Relaxed structures from a DFT study of the aqueous half-reaction [MoF5(OH)]⁻ + e⁻ ⇌ [MoF5(OH)]²⁻

They can include metastable forms and fragments. Learned potentials proposed many of the starting structures.

A dissolved species (5 F, 1 H, 1 Mo and 1 O atoms, charge -2, triplet), relaxed in B3LYP-D4 in a continuum of water:
8
pbc="F F F"
Mo 0.008 0.263 0.099
F -1.557 -0.791 0.837
F -1.143 0.965 -1.336
F 1.085 -0.247 1.667
F -0.546 1.864 1.158
F 1.582 1.295 -0.652
O 0.569 -1.283 -0.938
H 0.002 -2.066 -0.835

A dissolved species (5 F, 1 H, 1 Mo and 1 O atoms, charge -2, singlet), relaxed in B3LYP-D4 in a continuum of water:
8
pbc="F F F"
Mo 0.173 0.073 0.207
F -0.791 0.555 1.924
F 0.364 -1.715 0.817
F 1.976 0.454 1.164
F 1.102 -0.417 -1.525
F 0.191 1.902 -0.307
O -1.565 -0.288 -0.676
H -1.45 -0.564 -1.602

A dissolved species with 12 outer waters (5 F, 25 H, 1 Mo and 13 O atoms, charge -2, triplet), relaxed in B3LYP-D4 in a continuum of water:
44
pbc="F F F"
Mo 0.585 1.022 1.097
F -0.884 0.478 2.369
F -0.719 1.94 -0.063
F 1.906 0.339 2.375
F 0.731 2.77 2.06
F 2.092 1.618 -0.152
O 0.471 -0.631 0.106
H -0.238 -1.293 0.312
O 2.576 -2.342 -0.091
H 2.551 -2.76 -0.965
H 1.833 -1.687 -0.1
O -1.43 -2.57 0.563
H -1.742 -2.922 -0.284
H -2.152 -1.968 0.889
O 0.865 -3.738 1.71
H 1.535 -3.385 1.086
H 0.016 -3.395 1.36
O 1.396 -1.975 3.825
H 1.195 -2.619 3.108
H 1.576 -1.14 3.35
O 0.453 -0.557 -2.656
H 0.826 0.335 -2.84
H 0.499 -0.62 -1.674
O -3.123 -0.665 1.445
H -3.221 -0.165 0.599
H -2.363 -0.214 1.88
O 2.432 4.734 1.304
H 2.284 5.464 1.923
H 1.807 4.033 1.594
O 1.569 1.996 -2.757
H 2.418 2.05 -3.221
H 1.805 1.924 -1.804
O -3.056 0.827 -0.891
H -2.227 1.283 -0.628
H -2.794 0.246 -1.649
O -2.236 -0.725 -2.988
H -2.448 -1.663 -2.871
H -1.245 -0.674 -2.911
O -5.08 2.574 -1.529
H -4.353 1.948 -1.289
H -5.73 2.478 -0.818
O 4.27 -0.043 -0.299
H 3.818 -0.908 -0.226
H 3.532 0.599 -0.248

A dissolved species with 12 outer waters (5 F, 25 H, 1 Mo and 13 O atoms, charge -2, triplet), relaxed in B3LYP-D4 in a continuum of water:
44
pbc="F F F"
Mo -0.996 -0.584 0.906
F -1.836 -2.338 1.455
F -2.262 -0.424 -0.635
F 0.041 -0.604 2.57
F -2.424 0.384 1.935
F -0.218 1.225 0.379
O 0.338 -1.446 -0.156
H 0.275 -2.422 -0.339
O 4.216 -1.386 1.556
H 5.113 -1.02 1.574
H 3.661 -0.731 2.058
O 2.167 2.377 0.947
H 2.644 2.173 0.112
H 1.261 2.037 0.777
O 3.167 1.537 -1.522
H 3.992 1.726 -1.993
H 3.17 0.557 -1.331
O 0.251 -4.113 -0.75
H -0.726 -4.273 -0.681
H 0.463 -4.231 -1.689
O 2.598 0.398 2.813
H 1.702 0.003 2.798
H 2.531 1.143 2.166
O -3.145 2.854 1.074
H -3.183 2.657 0.111
H -2.906 1.987 1.47
O 2.957 -1.059 -0.893
H 2.005 -1.146 -0.644
H 3.447 -1.205 -0.05
O -3.267 -2.373 -2.241
H -2.899 -1.632 -1.712
H -2.72 -2.4 -3.041
O -2.444 -4.237 -0.329
H -2.304 -3.581 0.392
H -2.787 -3.685 -1.07
O -0.953 4.473 1.467
H -1.752 3.906 1.327
H -1.308 5.325 1.759
O 0.438 1.806 -2.225
H 0.11 1.597 -1.327
H 1.411 1.766 -2.122
O -3.079 1.995 -1.588
H -3.953 1.871 -1.988
H -2.795 1.095 -1.319
